Relaxed structures from a DFT study of PH3 adsorbed on bare TiN(100)

They can include metastable forms and reference structures, such as a clean host or a free molecule. Learned potentials proposed many of the starting structures, and made any amorphous part.

A slab (H3N52PTi52), relaxed in r2SCAN+rVV10 with the first 52 atoms held:
108
Lattice="10.77 0 0 0 10.77 0 0 0 23" pbc="T T F"
N 0 0 5
Ti 2.071 0.414 5
N 4.142 0.828 5
Ti 6.213 1.243 5
N 8.285 1.657 5
Ti 10.356 2.071 5
N 1.657 2.485 5
Ti 3.728 2.9 5
N 5.799 3.314 5
Ti 7.87 3.728 5
N 9.941 4.142 5
Ti 1.243 4.557 5
N 3.314 4.971 5
Ti 5.385 5.385 5
N 7.456 5.799 5
Ti 9.527 6.213 5
N 0.828 6.628 5
Ti 2.9 7.042 5
N 4.971 7.456 5
Ti 7.042 7.87 5
N 9.113 8.285 5
Ti 0.414 8.699 5
N 2.485 9.113 5
Ti 4.557 9.527 5
N 6.628 9.941 5
Ti 8.699 10.356 5
Ti 0 0 7.112
N 2.071 0.414 7.112
Ti 4.142 0.828 7.112
N 6.213 1.243 7.112
Ti 8.285 1.657 7.112
N 10.356 2.071 7.112
Ti 1.657 2.485 7.112
N 3.728 2.9 7.112
Ti 5.799 3.314 7.112
N 7.87 3.728 7.112
Ti 9.941 4.142 7.112
N 1.243 4.557 7.112
Ti 3.314 4.971 7.112
N 5.385 5.385 7.112
Ti 7.456 5.799 7.112
N 9.527 6.213 7.112
Ti 0.828 6.628 7.112
N 2.9 7.042 7.112
Ti 4.971 7.456 7.112
N 7.042 7.87 7.112
Ti 9.113 8.285 7.112
N 0.414 8.699 7.112
Ti 2.485 9.113 7.112
N 4.557 9.527 7.112
Ti 6.628 9.941 7.112
N 8.699 10.356 7.112
Ti 2.071 0.41 9.218
N 4.141 0.828 9.238
Ti 6.213 1.243 9.219
N 8.286 1.657 9.238
Ti 10.356 2.075 9.217
N 1.656 2.488 9.24
Ti 3.728 2.899 9.22
N 5.799 3.315 9.238
Ti 7.87 3.728 9.22
N 9.942 4.144 9.242
Ti 1.239 4.575 9.235
N 3.312 4.971 9.241
Ti 5.382 5.385 9.217
N 7.459 5.8 9.24
Ti 9.546 6.217 9.236
N 0.828 6.627 9.227
Ti 2.88 7.038 9.236
N 4.968 7.455 9.24
Ti 7.046 7.87 9.218
N 9.115 8.284 9.241
Ti 0.418 8.679 9.237
N 2.485 9.111 9.24
Ti 4.557 9.527 9.22
N 6.628 9.941 9.238
Ti 8.7 10.356 9.22
N 0.001 10.767 9.24
Ti 0.001 0.002 11.228
Ti 4.142 0.832 11.228
Ti 8.285 1.655 11.228
Ti 1.656 2.485 11.228
Ti 5.802 3.315 11.228
Ti 9.937 4.135 11.231
Ti 3.321 4.965 11.23
Ti 7.455 5.801 11.228
Ti 4.973 7.456 11.228
Ti 9.105 8.29 11.23
Ti 2.491 9.12 11.229
Ti 6.625 9.941 11.228
Ti 0.828 6.623 11.305
N 2.072 0.415 11.383
N 6.213 1.243 11.383
N 10.354 2.07 11.383
N 3.73 2.898 11.383
N 7.869 3.726 11.383
N 1.247 4.54 11.377
N 5.386 5.384 11.383
N 9.51 6.21 11.379
N 2.917 7.047 11.38
N 7.041 7.872 11.384
N 0.41 8.716 11.383
N 4.558 9.529 11.383
N 8.697 10.358 11.383
P 0.834 6.697 13.937
H 1.675 7.618 14.609
H 1.184 5.574 14.727
H 10.425 7.022 14.653

A slab (H3N52PTi52), relaxed in r2SCAN+rVV10 with the first 52 atoms held:
108
Lattice="10.77 0 0 0 10.77 0 0 0 23" pbc="T T F"
N 0 0 5
Ti 2.071 0.414 5
N 4.142 0.828 5
Ti 6.213 1.243 5
N 8.285 1.657 5
Ti 10.356 2.071 5
N 1.657 2.485 5
Ti 3.728 2.9 5
N 5.799 3.314 5
Ti 7.87 3.728 5
N 9.941 4.142 5
Ti 1.243 4.557 5
N 3.314 4.971 5
Ti 5.385 5.385 5
N 7.456 5.799 5
Ti 9.527 6.213 5
N 0.828 6.628 5
Ti 2.9 7.042 5
N 4.971 7.456 5
Ti 7.042 7.87 5
N 9.113 8.285 5
Ti 0.414 8.699 5
N 2.485 9.113 5
Ti 4.557 9.527 5
N 6.628 9.941 5
Ti 8.699 10.356 5
Ti 0 0 7.112
N 2.071 0.414 7.112
Ti 4.142 0.828 7.112
N 6.213 1.243 7.112
Ti 8.285 1.657 7.112
N 10.356 2.071 7.112
Ti 1.657 2.485 7.112
N 3.728 2.9 7.112
Ti 5.799 3.314 7.112
N 7.87 3.728 7.112
Ti 9.941 4.142 7.112
N 1.243 4.557 7.112
Ti 3.314 4.971 7.112
N 5.385 5.385 7.112
Ti 7.456 5.799 7.112
N 9.527 6.213 7.112
Ti 0.828 6.628 7.112
N 2.9 7.042 7.112
Ti 4.971 7.456 7.112
N 7.042 7.87 7.112
Ti 9.113 8.285 7.112
N 0.414 8.699 7.112
Ti 2.485 9.113 7.112
N 4.557 9.527 7.112
Ti 6.628 9.941 7.112
N 8.699 10.356 7.112
Ti 2.072 0.414 9.22
N 4.143 0.827 9.238
Ti 6.214 1.243 9.22
N 8.286 1.654 9.24
Ti 10.356 2.068 9.217
N 1.656 2.485 9.238
Ti 3.728 2.9 9.22
N 5.8 3.314 9.238
Ti 7.87 3.732 9.218
N 9.94 4.146 9.239
Ti 1.242 4.556 9.22
N 3.314 4.972 9.238
Ti 5.385 5.386 9.22
N 7.456 5.801 9.24
Ti 9.524 6.233 9.237
N 0.827 6.628 9.241
Ti 2.896 7.042 9.217
N 4.974 7.457 9.24
Ti 7.062 7.874 9.237
N 9.113 8.285 9.227
Ti 0.395 8.696 9.236
N 2.482 9.112 9.24
Ti 4.56 9.527 9.217
N 6.63 9.941 9.241
Ti 8.702 10.337 9.235
N 0 10.768 9.242
Ti 0.005 0.007 11.231
Ti 4.14 0.828 11.228
Ti 8.285 1.658 11.228
Ti 1.657 2.488 11.228
Ti 5.8 3.311 11.228
Ti 9.94 4.14 11.228
Ti 3.317 4.971 11.228
Ti 7.45 5.792 11.229
Ti 0.836 6.623 11.23
Ti 4.969 7.457 11.228
Ti 2.486 9.111 11.228
Ti 6.621 9.947 11.23
Ti 9.115 8.289 11.305
N 2.073 0.416 11.383
N 6.212 1.244 11.383
N 10.357 2.072 11.383
N 3.728 2.899 11.383
N 7.869 3.727 11.383
N 1.244 4.555 11.383
N 5.383 5.383 11.383
N 9.531 6.196 11.382
N 2.901 7.04 11.384
N 7.025 7.866 11.381
N 0.432 8.702 11.378
N 4.556 9.529 11.383
N 8.694 10.373 11.377
P 9.089 8.217 13.938
H 8.333 7.216 14.595
H 10.279 8.017 14.68
H 8.609 9.301 14.715

A slab (H3N52PTi52), relaxed in rev-vdW-DF2 with the first 52 atoms held:
108
Lattice="10.7851 0 0 0 10.7851 0 0 0 23.0322" pbc="T T F"
N 0 0 5.007
Ti 2.074 0.415 5.007
N 4.148 0.829 5.007
Ti 6.222 1.245 5.007
N 8.297 1.659 5.007
Ti 10.37 2.074 5.007
N 1.659 2.489 5.007
Ti 3.733 2.904 5.007
N 5.807 3.319 5.007
Ti 7.881 3.733 5.007
N 9.955 4.148 5.007
Ti 1.245 4.563 5.007
N 3.319 4.978 5.007
Ti 5.393 5.393 5.007
N 7.466 5.807 5.007
Ti 9.54 6.222 5.007
N 0.829 6.637 5.007
Ti 2.904 7.052 5.007
N 4.978 7.466 5.007
Ti 7.052 7.881 5.007
N 9.126 8.297 5.007
Ti 0.415 8.711 5.007
N 2.489 9.126 5.007
Ti 4.563 9.54 5.007
N 6.637 9.955 5.007
Ti 8.711 10.37 5.007
Ti 0 0 7.122
N 2.074 0.415 7.122
Ti 4.148 0.829 7.122
N 6.222 1.245 7.122
Ti 8.297 1.659 7.122
N 10.37 2.074 7.122
Ti 1.659 2.489 7.122
N 3.733 2.904 7.122
Ti 5.807 3.319 7.122
N 7.881 3.733 7.122
Ti 9.955 4.148 7.122
N 1.245 4.563 7.122
Ti 3.319 4.978 7.122
N 5.393 5.393 7.122
Ti 7.466 5.807 7.122
N 9.54 6.222 7.122
Ti 0.829 6.637 7.122
N 2.904 7.052 7.122
Ti 4.978 7.466 7.122
N 7.052 7.881 7.122
Ti 9.126 8.297 7.122
N 0.415 8.711 7.122
Ti 2.489 9.126 7.122
N 4.563 9.54 7.122
Ti 6.637 9.955 7.122
N 8.711 10.37 7.122
Ti 2.074 0.412 9.226
Ti 6.222 1.244 9.229
Ti 10.37 2.077 9.227
Ti 3.733 2.903 9.229
Ti 7.881 3.734 9.229
Ti 1.241 4.582 9.246
Ti 5.39 5.392 9.227
Ti 9.56 6.226 9.245
N 0.83 6.637 9.237
Ti 2.885 7.049 9.245
Ti 7.055 7.881 9.227
Ti 0.418 8.693 9.244
Ti 4.564 9.54 9.229
Ti 8.711 10.37 9.229
N 4.147 0.829 9.251
N 8.297 1.659 9.251
N 1.658 2.492 9.253
N 5.807 3.319 9.251
N 9.956 4.15 9.253
N 3.317 4.978 9.254
N 7.47 5.808 9.253
N 4.975 7.465 9.253
N 9.127 8.296 9.254
N 2.489 9.124 9.255
N 6.637 9.954 9.251
N 0.001 10.782 9.254
Ti 0.001 0.001 11.243
Ti 4.148 0.832 11.243
Ti 8.296 1.656 11.243
Ti 1.658 2.487 11.243
Ti 5.81 3.318 11.243
Ti 9.95 4.14 11.243
Ti 3.327 4.973 11.244
Ti 7.465 5.808 11.243
Ti 4.979 7.465 11.243
Ti 9.119 8.302 11.244
Ti 2.494 9.133 11.245
Ti 6.634 9.955 11.243
Ti 0.831 6.64 11.313
N 2.075 0.416 11.397
N 6.222 1.244 11.396
N 10.369 2.073 11.397
N 3.735 2.902 11.397
N 7.88 3.731 11.397
N 1.248 4.547 11.397
N 5.394 5.391 11.397
N 9.525 6.218 11.396
N 2.919 7.055 11.393
N 7.051 7.883 11.397
N 0.411 8.726 11.393
N 4.564 9.542 11.397
N 8.709 10.371 11.397
P 0.807 6.578 13.948
H 0.06 5.567 14.623
H 2.01 6.398 14.695
H 0.313 7.671 14.722

A slab (H3N52PTi52), relaxed in vdW-DF2 with the first 52 atoms held:
108
Lattice="11.0371 0 0 0 11.0371 0 0 0 23.5704" pbc="T T F"
N 0 0 5.124
Ti 2.122 0.424 5.124
N 4.245 0.849 5.124
Ti 6.367 1.274 5.124
N 8.491 1.698 5.124
Ti 10.613 2.122 5.124
N 1.698 2.547 5.124
Ti 3.821 2.972 5.124
N 5.943 3.396 5.124
Ti 8.065 3.821 5.124
N 10.188 4.245 5.124
Ti 1.274 4.67 5.124
N 3.396 5.094 5.124
Ti 5.519 5.519 5.124
N 7.641 5.943 5.124
Ti 9.763 6.367 5.124
N 0.849 6.792 5.124
Ti 2.972 7.217 5.124
N 5.094 7.641 5.124
Ti 7.217 8.065 5.124
N 9.339 8.491 5.124
Ti 0.424 8.915 5.124
N 2.547 9.339 5.124
Ti 4.67 9.763 5.124
N 6.792 10.188 5.124
Ti 8.915 10.613 5.124
Ti 0 0 7.288
N 2.122 0.424 7.288
Ti 4.245 0.849 7.288
N 6.367 1.274 7.288
Ti 8.491 1.698 7.288
N 10.613 2.122 7.288
Ti 1.698 2.547 7.288
N 3.821 2.972 7.288
Ti 5.943 3.396 7.288
N 8.065 3.821 7.288
Ti 10.188 4.245 7.288
N 1.274 4.67 7.288
Ti 3.396 5.094 7.288
N 5.519 5.519 7.288
Ti 7.641 5.943 7.288
N 9.763 6.367 7.288
Ti 0.849 6.792 7.288
N 2.972 7.217 7.288
Ti 5.094 7.641 7.288
N 7.217 8.065 7.288
Ti 9.339 8.491 7.288
N 0.424 8.915 7.288
Ti 2.547 9.339 7.288
N 4.67 9.763 7.288
Ti 6.792 10.188 7.288
N 8.915 10.613 7.288
Ti 2.122 0.42 9.444
Ti 6.368 1.274 9.446
Ti 10.613 2.126 9.443
Ti 3.82 2.971 9.446
Ti 8.064 3.821 9.446
Ti 5.515 5.519 9.443
Ti 7.221 8.066 9.444
Ti 4.67 9.763 9.447
Ti 8.915 10.614 9.447
N 4.244 0.849 9.478
N 8.491 1.698 9.478
N 1.697 2.55 9.481
N 5.943 3.397 9.478
N 10.188 4.246 9.481
Ti 1.27 4.693 9.467
N 3.395 5.094 9.481
N 7.644 5.944 9.481
Ti 9.787 6.371 9.468
N 0.849 6.792 9.466
Ti 2.947 7.212 9.467
N 5.091 7.64 9.481
N 9.341 8.49 9.48
Ti 0.429 8.89 9.468
N 2.547 9.338 9.48
N 6.792 10.187 9.478
N 0.001 11.034 9.481
Ti 0.002 0.001 11.513
Ti 4.244 0.855 11.513
Ti 8.49 1.693 11.513
Ti 1.696 2.547 11.513
Ti 5.948 3.397 11.513
Ti 10.18 4.233 11.514
Ti 3.408 5.086 11.514
Ti 7.641 5.946 11.513
Ti 5.095 7.64 11.513
Ti 9.327 8.499 11.513
Ti 2.556 9.351 11.513
Ti 6.786 10.188 11.513
N 1.277 4.653 11.65
Ti 0.849 6.788 11.597
N 2.124 0.426 11.653
N 6.368 1.274 11.651
N 10.611 2.121 11.653
N 3.823 2.97 11.652
N 8.064 3.818 11.652
N 5.52 5.517 11.653
N 9.746 6.364 11.652
N 2.989 7.221 11.652
N 7.215 8.067 11.653
N 0.421 8.932 11.655
N 4.671 9.766 11.652
N 8.912 10.614 11.652
P 0.85 6.839 14.34
H 1.722 7.72 15.032
H 1.156 5.683 15.107
H 10.711 7.193 15.053

A slab (H3N52PTi52), relaxed in RPBE with the first 52 atoms held:
108
Lattice="10.896 0 0 0 10.896 0 0 0 23.2691" pbc="T T F"
N 0 0 5.058
Ti 2.095 0.419 5.058
N 4.191 0.838 5.058
Ti 6.286 1.258 5.058
N 8.382 1.676 5.058
Ti 10.477 2.095 5.058
N 1.676 2.514 5.058
Ti 3.772 2.934 5.058
N 5.867 3.353 5.058
Ti 7.962 3.772 5.058
N 10.057 4.191 5.058
Ti 1.258 4.61 5.058
N 3.353 5.029 5.058
Ti 5.448 5.448 5.058
N 7.543 5.867 5.058
Ti 9.639 6.286 5.058
N 0.838 6.706 5.058
Ti 2.934 7.124 5.058
N 5.029 7.543 5.058
Ti 7.124 7.962 5.058
N 9.22 8.382 5.058
Ti 0.419 8.801 5.058
N 2.514 9.22 5.058
Ti 4.61 9.639 5.058
N 6.706 10.057 5.058
Ti 8.801 10.477 5.058
Ti 0 0 7.195
N 2.095 0.419 7.195
Ti 4.191 0.838 7.195
N 6.286 1.258 7.195
Ti 8.382 1.676 7.195
N 10.477 2.095 7.195
Ti 1.676 2.514 7.195
N 3.772 2.934 7.195
Ti 5.867 3.353 7.195
N 7.962 3.772 7.195
Ti 10.057 4.191 7.195
N 1.258 4.61 7.195
Ti 3.353 5.029 7.195
N 5.448 5.448 7.195
Ti 7.543 5.867 7.195
N 9.639 6.286 7.195
Ti 0.838 6.706 7.195
N 2.934 7.124 7.195
Ti 5.029 7.543 7.195
N 7.124 7.962 7.195
Ti 9.22 8.382 7.195
N 0.419 8.801 7.195
Ti 2.514 9.22 7.195
N 4.61 9.639 7.195
Ti 6.706 10.057 7.195
N 8.801 10.477 7.195
Ti 2.095 0.415 9.326
N 4.19 0.838 9.343
Ti 6.286 1.257 9.327
N 8.383 1.676 9.344
Ti 10.477 2.099 9.325
N 1.675 2.517 9.345
Ti 3.771 2.933 9.328
N 5.867 3.354 9.344
Ti 7.962 3.772 9.327
N 10.058 4.193 9.347
Ti 1.254 4.629 9.344
N 3.351 5.029 9.347
Ti 5.445 5.448 9.325
N 7.546 5.868 9.345
Ti 9.658 6.29 9.345
N 0.838 6.705 9.343
Ti 2.914 7.121 9.345
N 5.026 7.542 9.345
Ti 7.128 7.963 9.326
N 9.222 8.381 9.346
Ti 0.423 8.78 9.346
N 2.514 9.218 9.346
Ti 4.61 9.638 9.328
N 6.705 10.057 9.343
Ti 8.801 10.477 9.328
N 0.001 10.893 9.345
Ti 0.001 0.002 11.348
Ti 4.19 0.842 11.349
Ti 8.382 1.673 11.349
Ti 1.675 2.514 11.348
Ti 5.87 3.353 11.349
Ti 7.542 5.869 11.348
Ti 5.03 7.543 11.348
Ti 6.701 10.058 11.349
Ti 10.052 4.182 11.351
Ti 3.361 5.023 11.351
Ti 0.838 6.702 11.434
Ti 9.21 8.388 11.35
Ti 2.521 9.229 11.35
N 2.097 0.42 11.523
N 6.286 1.257 11.522
N 10.475 2.094 11.523
N 3.774 2.932 11.522
N 7.961 3.769 11.522
N 1.261 4.592 11.516
N 5.449 5.446 11.523
N 9.621 6.282 11.518
N 2.951 7.129 11.519
N 7.123 7.964 11.523
N 0.415 8.819 11.522
N 4.611 9.641 11.522
N 8.798 10.479 11.522
P 0.832 6.744 14.186
H 10.561 7.122 14.917
H 1.722 7.593 14.911
H 1.102 5.577 14.965
